Relaxed structures from a DFT study of Sb on W's site at the top of the slip by 1/2[1-11] on (110) in W (Im-3m)

They can include metastable forms and reference structures, such as a clean host or a free molecule. Learned potentials proposed many of the starting structures, and made any amorphous part.

A guest at one site (SbW119), relaxed in r2SCAN with the slip held:
120
Lattice="7.3183 -5.1748 0 1.8296 10.3497 0 0.4574 -1.2937 22.5901" pbc="T T T"
W 5.49 -3.881 1.027
W 1.829 -1.293 1.027
W 4.575 -1.294 1.027
W 7.318 -1.294 1.026
W 0.915 1.294 1.028
W 3.659 1.293 1.026
W 6.403 1.293 1.028
W 2.744 3.882 1.025
W 5.488 3.881 1.026
W 8.233 3.881 1.025
W 1.829 6.468 1.025
W 4.575 6.469 1.029
W 7.32 -5.175 3.268
W 3.66 -2.587 3.269
W 6.402 -2.587 3.27
W 2.746 0 3.269
W 5.488 0 3.269
W 8.234 -0.002 3.268
W 1.828 2.587 3.268
W 4.571 2.588 3.268
W 7.318 2.587 3.264
W 3.66 5.175 3.266
W 6.406 5.174 3.269
W 2.743 7.764 3.269
W 5.488 -3.882 5.506
W 1.835 -1.297 5.503
W 4.574 -1.294 5.52
W 7.313 -1.291 5.503
W 0.915 1.294 5.505
W 3.659 1.295 5.506
W 6.402 1.296 5.501
W 2.744 3.882 5.503
W 5.49 3.881 5.507
W 8.234 3.881 5.503
W 1.829 6.468 5.503
W 4.575 6.466 5.502
W 7.313 -5.201 7.721
W 3.665 -2.596 7.732
W 5.483 0.01 7.732
W 8.226 0.011 7.733
W 1.834 2.614 7.721
W 4.576 2.588 7.74
W 7.32 2.586 7.737
W 3.659 5.176 7.736
W 6.401 5.173 7.739
W 2.752 7.752 7.734
W 6.403 -2.589 7.751
W 2.744 0.002 7.752
W 5.446 -3.884 10.011
W 1.851 -1.41 9.979
W 4.574 -1.293 9.969
W 7.296 -1.178 9.978
Sb 0.917 1.296 10.008
W 3.703 1.292 10.013
W 6.414 1.315 9.982
W 2.741 3.911 9.98
W 5.487 3.88 9.981
W 8.232 3.855 9.981
W 4.565 6.447 9.981
W 1.831 6.468 10.003
W 6.849 -3.849 12.433
W 3.199 -1.288 12.417
W 5.949 -1.296 12.417
W 2.295 1.261 12.434
W 5.036 1.303 12.436
W 7.764 1.287 12.428
W 1.39 3.914 12.447
W 4.121 3.883 12.421
W 6.858 3.878 12.422
W 3.213 6.476 12.425
W 5.944 6.46 12.436
W 2.269 9.02 12.449
W 5.033 -2.587 14.66
W 7.776 -2.588 14.669
W 1.372 0 14.669
W 4.114 0 14.66
W 6.861 -0.001 14.672
W 3.2 2.59 14.663
W 5.946 2.589 14.668
W 8.692 2.586 14.667
W 2.287 5.175 14.667
W 5.03 5.174 14.668
W 7.778 5.172 14.661
W 4.117 7.763 14.673
W 6.86 -3.88 16.896
W 3.204 -1.293 16.898
W 5.943 -1.294 16.898
W 2.287 1.293 16.896
W 5.029 1.294 16.899
W 7.775 1.292 16.901
W 1.373 3.881 16.901
W 4.117 3.882 16.902
W 6.862 3.88 16.902
W 3.202 6.47 16.902
W 5.949 6.467 16.899
W 2.286 9.057 16.902
W 5.032 -2.588 19.139
W 7.775 -2.588 19.137
W 1.373 0.001 19.137
W 4.116 0 19.139
W 6.861 0 19.137
W 3.202 2.588 19.139
W 5.946 2.587 19.137
W 8.691 2.588 19.139
W 2.286 5.175 19.139
W 5.032 5.176 19.137
W 7.775 5.175 19.139
W 4.117 7.761 19.137
W 6.862 -3.881 21.38
W 3.201 -1.293 21.38
W 5.945 -1.294 21.379
W 2.286 1.294 21.379
W 5.032 1.293 21.379
W 7.775 1.294 21.378
W 1.371 3.881 21.379
W 4.117 3.881 21.378
W 6.861 3.881 21.379
W 3.204 6.468 21.38
W 5.946 6.469 21.38
W 2.288 9.056 21.379

A guest at one site (SbW119), relaxed in r2SCAN with the slip held:
120
Lattice="7.3183 -5.1748 0 1.8296 10.3497 0 0.4574 -1.2937 22.5901" pbc="T T T"
W 5.487 -3.88 1.025
W 1.831 -1.295 1.025
W 4.573 -1.295 1.024
W 7.321 -1.296 1.025
W 0.914 1.294 1.025
W 3.656 1.295 1.026
W 6.402 1.292 1.021
W 2.746 3.883 1.021
W 5.492 3.879 1.025
W 8.233 3.881 1.024
W 1.827 6.471 1.026
W 4.574 6.47 1.024
W 7.319 -5.175 3.258
W 3.659 -2.587 3.28
W 6.399 -2.583 3.259
W 2.749 -0.003 3.259
W 5.491 0.002 3.263
W 8.233 0 3.265
W 1.83 2.587 3.267
W 4.573 2.587 3.267
W 7.317 2.588 3.267
W 3.658 5.173 3.263
W 6.399 5.177 3.26
W 2.749 7.757 3.259
W 5.49 -3.882 5.513
W 1.829 -1.293 5.514
W 4.575 -1.293 5.498
W 7.315 -1.285 5.502
W 0.934 1.319 5.461
W 3.669 1.292 5.503
W 6.399 1.286 5.503
W 2.75 3.889 5.503
W 5.479 3.883 5.502
W 8.215 3.857 5.461
W 1.832 6.46 5.502
W 4.572 6.467 5.499
W 3.659 -2.588 7.744
W 6.383 -2.532 7.746
W 2.8 0 7.743
W 5.497 0.007 7.745
W 8.234 0 7.742
W 1.831 2.594 7.736
W 4.574 2.588 7.742
W 7.317 2.581 7.736
W 3.651 5.167 7.746
W 6.348 5.175 7.744
W 2.766 7.707 7.746
Sb 7.317 -5.176 7.764
W 5.474 -3.898 9.977
W 1.847 -1.279 9.981
W 4.571 -1.305 10.006
W 7.315 -1.282 9.988
W 0.928 1.344 10.048
W 3.672 1.293 9.986
W 6.394 1.299 9.986
W 2.755 3.876 9.989
W 5.475 3.882 9.99
W 1.83 6.459 9.987
W 4.577 6.478 10.007
W 8.221 3.833 10.05
W 6.861 -3.887 12.442
W 3.185 -1.299 12.421
W 5.945 -1.285 12.43
W 2.287 1.293 12.433
W 5.029 1.288 12.423
W 7.781 1.294 12.418
W 1.367 3.879 12.42
W 4.119 3.89 12.425
W 6.862 3.878 12.437
W 3.203 6.461 12.428
W 5.965 6.475 12.418
W 2.284 9.061 12.443
W 5.029 -2.585 14.668
W 7.776 -2.587 14.667
W 1.376 -0.003 14.67
W 4.119 0.001 14.669
W 6.863 0.001 14.665
W 3.202 2.587 14.666
W 5.945 2.587 14.667
W 8.692 2.587 14.668
W 2.284 5.174 14.665
W 5.028 5.174 14.669
W 7.772 5.179 14.671
W 4.119 7.759 14.668
W 6.86 -3.881 16.9
W 3.201 -1.294 16.9
W 5.947 -1.293 16.9
W 2.287 1.294 16.901
W 5.032 1.294 16.899
W 7.775 1.294 16.9
W 1.373 3.88 16.899
W 4.117 3.881 16.899
W 6.86 3.881 16.899
W 3.201 6.468 16.9
W 5.946 6.47 16.901
W 2.288 9.056 16.9
W 5.031 -2.587 19.137
W 7.775 -2.586 19.137
W 1.372 -0.001 19.137
W 4.118 0 19.136
W 6.862 0 19.135
W 3.202 2.586 19.135
W 5.945 2.588 19.138
W 8.689 2.587 19.137
W 2.288 5.174 19.137
W 5.031 5.175 19.136
W 7.776 5.175 19.137
W 4.116 7.762 19.137
W 6.861 -3.882 21.378
W 3.201 -1.293 21.378
W 5.945 -1.294 21.38
W 2.288 1.295 21.376
W 5.032 1.293 21.375
W 7.776 1.293 21.376
W 1.372 3.881 21.374
W 4.117 3.882 21.38
W 6.861 3.881 21.378
W 3.202 6.469 21.377
W 5.946 6.468 21.377
W 2.288 9.056 21.379

A guest at one site (SbW119), relaxed in r2SCAN with the slip held:
120
Lattice="7.3183 -5.1748 0 1.8296 10.3497 0 0.4574 -1.2937 22.5901" pbc="T T T"
W 5.484 -3.879 1.017
W 1.833 -1.297 1.017
W 4.574 -1.294 1.037
W 7.314 -1.29 1.017
W 0.915 1.294 1.014
W 3.664 1.292 1.017
W 6.406 1.296 1.021
W 2.745 3.881 1.025
W 5.489 3.881 1.024
W 8.232 3.882 1.025
W 1.829 6.468 1.025
W 4.572 6.466 1.021
W 7.297 -5.203 3.219
W 1.85 2.614 3.219
W 3.658 -2.587 3.258
W 6.407 -2.589 3.268
W 2.743 0.001 3.268
W 5.49 0.001 3.258
W 8.23 0.008 3.266
W 4.584 2.587 3.265
W 7.312 2.58 3.266
W 3.665 5.183 3.267
W 6.393 5.176 3.266
W 2.748 7.754 3.266
W 5.43 -3.88 5.51
W 1.85 -1.345 5.511
W 4.575 -1.293 5.511
W 7.297 -1.243 5.513
Sb 0.915 1.296 5.513
W 3.717 1.292 5.509
W 6.411 1.302 5.51
W 2.749 3.885 5.51
W 5.489 3.88 5.513
W 8.229 3.877 5.51
W 1.829 6.468 5.509
W 4.568 6.461 5.51
W 6.408 -2.591 7.746
W 2.74 0.003 7.746
W 8.229 0.008 7.749
W 4.586 2.585 7.749
W 7.315 2.581 7.749
W 3.663 5.182 7.749
W 6.391 5.178 7.75
W 2.748 7.755 7.749
W 7.3 -5.199 7.801
W 3.657 -2.588 7.758
W 5.492 0.001 7.757
W 1.847 2.611 7.801
W 5.482 -3.877 10.008
W 1.836 -1.293 9.999
W 4.575 -1.294 9.966
W 7.312 -1.293 10
W 0.915 1.293 10.007
W 3.667 1.287 10.008
W 6.405 1.293 9.996
W 2.747 3.881 9.982
W 5.487 3.882 9.983
W 8.23 3.882 9.981
W 1.829 6.468 9.99
W 4.572 6.47 9.996
W 6.861 -3.882 12.433
W 3.207 -1.291 12.423
W 5.939 -1.298 12.424
W 2.287 1.296 12.432
W 5.031 1.3 12.432
W 7.775 1.292 12.426
W 1.368 3.884 12.42
W 4.114 3.879 12.417
W 6.865 3.882 12.416
W 3.203 6.47 12.426
W 5.945 6.461 12.433
W 2.292 9.055 12.421
W 5.031 -2.586 14.667
W 7.774 -2.588 14.666
W 1.373 0 14.666
W 4.117 -0.001 14.666
W 6.861 -0.001 14.666
W 3.201 2.59 14.667
W 5.946 2.588 14.663
W 8.689 2.589 14.665
W 2.288 5.174 14.664
W 5.032 5.174 14.665
W 7.776 5.173 14.666
W 4.117 7.764 14.665
W 6.861 -3.881 16.897
W 3.202 -1.294 16.898
W 5.946 -1.293 16.897
W 2.286 1.294 16.897
W 5.033 1.293 16.897
W 7.776 1.294 16.895
W 1.371 3.882 16.898
W 4.117 3.88 16.895
W 6.86 3.882 16.898
W 3.203 6.468 16.897
W 5.946 6.468 16.897
W 2.287 9.056 16.897
W 5.032 -2.587 19.135
W 7.776 -2.587 19.135
W 1.372 0 19.136
W 4.116 0 19.135
W 6.861 0 19.137
W 3.202 2.588 19.132
W 5.946 2.587 19.131
W 8.69 2.587 19.133
W 2.287 5.175 19.131
W 5.031 5.175 19.137
W 7.776 5.174 19.134
W 4.116 7.762 19.135
W 6.859 -3.88 21.377
W 3.204 -1.295 21.376
W 5.945 -1.295 21.375
W 2.287 1.294 21.376
W 5.029 1.295 21.377
W 7.775 1.291 21.372
W 1.375 3.879 21.377
W 4.118 3.883 21.372
W 6.864 3.88 21.377
W 3.2 6.471 21.378
W 5.947 6.47 21.375
W 2.286 9.055 21.376

A guest at one site (SbW119), relaxed in r2SCAN with the slip held:
120
Lattice="7.3183 -5.1748 0 1.8296 10.3497 0 0.4574 -1.2937 22.5901" pbc="T T T"
W 5.49 -3.882 1.027
W 1.827 -1.293 1.028
W 4.575 -1.293 1.016
W 7.315 -1.286 1.023
W 0.934 1.322 0.978
W 3.668 1.293 1.023
W 6.397 1.286 1.023
W 2.751 3.889 1.023
W 5.479 3.881 1.022
W 8.215 3.854 0.978
W 1.832 6.46 1.023
W 4.573 6.467 1.016
Sb 7.318 -5.177 3.275
W 3.659 -2.587 3.272
W 6.384 -2.535 3.272
W 2.803 -0.001 3.27
W 5.495 0.008 3.272
W 8.233 0 3.271
W 1.833 2.591 3.271
W 4.574 2.588 3.271
W 7.315 2.584 3.271
W 3.653 5.166 3.272
W 6.345 5.178 3.269
W 2.765 7.709 3.272
W 5.491 -3.882 5.513
W 1.827 -1.293 5.513
W 4.576 -1.293 5.524
W 7.315 -1.287 5.516
W 3.668 1.293 5.516
W 6.398 1.286 5.515
W 2.75 3.889 5.515
W 5.48 3.881 5.516
W 1.833 6.461 5.516
W 4.572 6.467 5.524
W 0.936 1.322 5.561
W 8.211 3.854 5.562
W 3.66 -2.588 7.735
W 8.233 0 7.749
W 1.832 2.588 7.748
W 4.574 2.588 7.749
W 7.317 2.585 7.749
W 7.318 -5.175 7.757
W 6.4 -2.583 7.759
W 2.75 -0.003 7.758
W 5.489 0.002 7.75
W 3.658 5.173 7.75
W 6.398 5.179 7.757
W 2.748 7.758 7.759
W 5.487 -3.881 9.987
W 1.831 -1.296 9.986
W 4.574 -1.296 9.994
W 7.32 -1.295 9.986
W 0.914 1.294 9.989
W 3.655 1.297 9.988
W 6.402 1.293 9.996
W 2.745 3.885 9.995
W 5.493 3.878 9.987
W 8.234 3.879 9.989
W 1.828 6.47 9.988
W 4.574 6.471 9.994
W 6.86 -3.881 12.422
W 3.2 -1.295 12.424
W 5.946 -1.292 12.421
W 2.288 1.292 12.425
W 5.032 1.29 12.424
W 7.776 1.295 12.427
W 1.373 3.879 12.424
W 4.116 3.883 12.424
W 6.859 3.883 12.422
W 3.202 6.468 12.423
W 5.946 6.47 12.424
W 2.287 9.057 12.422
W 5.031 -2.587 14.663
W 7.775 -2.586 14.664
W 1.371 -0.001 14.662
W 4.117 0 14.663
W 6.861 0 14.661
W 3.202 2.587 14.661
W 5.945 2.588 14.665
W 8.69 2.587 14.662
W 2.288 5.175 14.664
W 5.032 5.175 14.662
W 7.776 5.175 14.663
W 4.117 7.762 14.663
W 6.861 -3.881 16.895
W 3.2 -1.293 16.895
W 5.945 -1.294 16.897
W 2.287 1.295 16.893
W 5.032 1.293 16.892
W 7.776 1.294 16.894
W 1.373 3.88 16.892
W 4.116 3.882 16.897
W 6.862 3.88 16.895
W 3.201 6.469 16.895
W 5.946 6.469 16.896
W 2.287 9.056 16.896
W 5.03 -2.588 19.132
W 7.778 -2.589 19.133
W 1.372 0 19.133
W 4.114 0.001 19.134
W 6.86 -0.002 19.13
W 3.203 2.589 19.129
W 5.949 2.587 19.134
W 8.69 2.587 19.133
W 2.286 5.177 19.134
W 5.032 5.176 19.132
W 7.774 5.176 19.133
W 4.119 7.761 19.133
W 6.857 -3.877 21.368
W 3.207 -1.296 21.369
W 5.948 -1.292 21.373
W 2.287 1.294 21.374
W 5.031 1.293 21.376
W 7.775 1.293 21.374
W 1.373 3.881 21.376
W 4.115 3.879 21.373
W 6.856 3.884 21.368
W 3.206 6.465 21.368
W 5.946 6.469 21.388
W 2.287 9.056 21.365

A guest at one site (SbW119), relaxed in r2SCAN with the slip held:
120
Lattice="7.3183 -5.1748 0 1.8296 10.3497 0 0.4574 -1.2937 22.5901" pbc="T T T"
W 5.431 -3.88 1.028
W 1.849 -1.347 1.028
W 4.574 -1.294 1.028
W 7.297 -1.24 1.029
Sb 0.915 1.297 1.027
W 3.717 1.292 1.026
W 6.41 1.302 1.028
W 2.747 3.884 1.029
W 5.488 3.881 1.028
W 8.231 3.877 1.028
W 1.829 6.468 1.028
W 4.568 6.461 1.028
W 7.298 -5.203 3.32
W 3.657 -2.588 3.284
W 6.405 -2.589 3.274
W 2.742 0.001 3.274
W 5.491 0.001 3.283
W 8.23 0.008 3.277
W 1.85 2.615 3.32
W 4.584 2.587 3.277
W 7.313 2.58 3.276
W 3.665 5.182 3.276
W 6.394 5.176 3.276
W 2.748 7.754 3.276
W 5.484 -3.879 5.521
W 1.833 -1.297 5.522
W 4.574 -1.294 5.502
W 7.315 -1.29 5.521
W 0.915 1.294 5.525
W 3.664 1.291 5.521
W 6.405 1.296 5.517
W 2.745 3.881 5.515
W 5.489 3.881 5.514
W 8.233 3.88 5.515
W 1.83 6.468 5.515
W 4.573 6.466 5.517
W 7.318 -5.175 7.748
W 3.66 -2.586 7.749
W 6.401 -2.586 7.748
W 2.746 -0.002 7.747
W 5.488 -0.001 7.749
W 8.234 -0.003 7.746
W 1.831 2.588 7.749
W 4.571 2.589 7.746
W 6.406 5.173 7.747
W 2.742 7.764 7.747
W 7.317 2.586 7.752
W 3.66 5.177 7.753
W 5.489 -3.882 9.988
W 1.829 -1.294 9.988
W 4.574 -1.293 9.986
W 7.319 -1.291 9.989
W 0.915 1.293 9.987
W 3.659 1.294 9.988
W 6.403 1.296 9.983
W 2.745 3.879 9.991
W 5.49 3.882 9.993
W 8.232 3.881 9.991
W 1.828 6.469 9.993
W 4.575 6.467 9.985
W 6.861 -3.88 12.422
W 3.202 -1.295 12.421
W 5.946 -1.295 12.421
W 2.287 1.295 12.422
W 5.033 1.294 12.421
W 7.777 1.291 12.421
W 1.371 3.882 12.424
W 4.116 3.882 12.422
W 6.861 3.881 12.426
W 3.201 6.47 12.424
W 5.945 6.467 12.42
W 2.286 9.056 12.423
W 5.031 -2.587 14.663
W 7.776 -2.588 14.661
W 1.372 0 14.662
W 4.116 0.001 14.66
W 6.86 0 14.663
W 3.202 2.588 14.66
W 5.946 2.587 14.658
W 8.69 2.586 14.662
W 2.287 5.175 14.658
W 5.032 5.175 14.665
W 7.776 5.174 14.661
W 4.117 7.762 14.661
W 6.86 -3.88 16.894
W 3.203 -1.294 16.894
W 5.945 -1.294 16.892
W 2.287 1.294 16.893
W 5.029 1.295 16.895
W 7.774 1.292 16.889
W 1.373 3.878 16.895
W 4.118 3.883 16.89
W 6.863 3.88 16.895
W 3.2 6.47 16.896
W 5.947 6.47 16.893
W 2.287 9.056 16.894
W 5.031 -2.587 19.145
W 7.772 -2.583 19.125
W 1.372 0 19.123
W 4.122 -0.003 19.125
W 6.863 0.003 19.13
W 3.201 2.587 19.132
W 5.946 2.587 19.132
W 8.691 2.588 19.133
W 2.287 5.175 19.132
W 5.029 5.171 19.13
W 7.771 5.178 19.126
W 4.12 7.758 19.125
W 2.307 1.322 21.328
W 2.266 9.026 21.329
W 6.864 -3.883 21.377
W 3.2 -1.292 21.378
W 5.948 -1.293 21.366
W 5.041 1.293 21.373
W 7.769 1.286 21.374
W 1.369 3.89 21.374
W 4.122 3.889 21.375
W 6.852 3.882 21.374
W 3.205 6.461 21.373
W 5.944 6.468 21.366
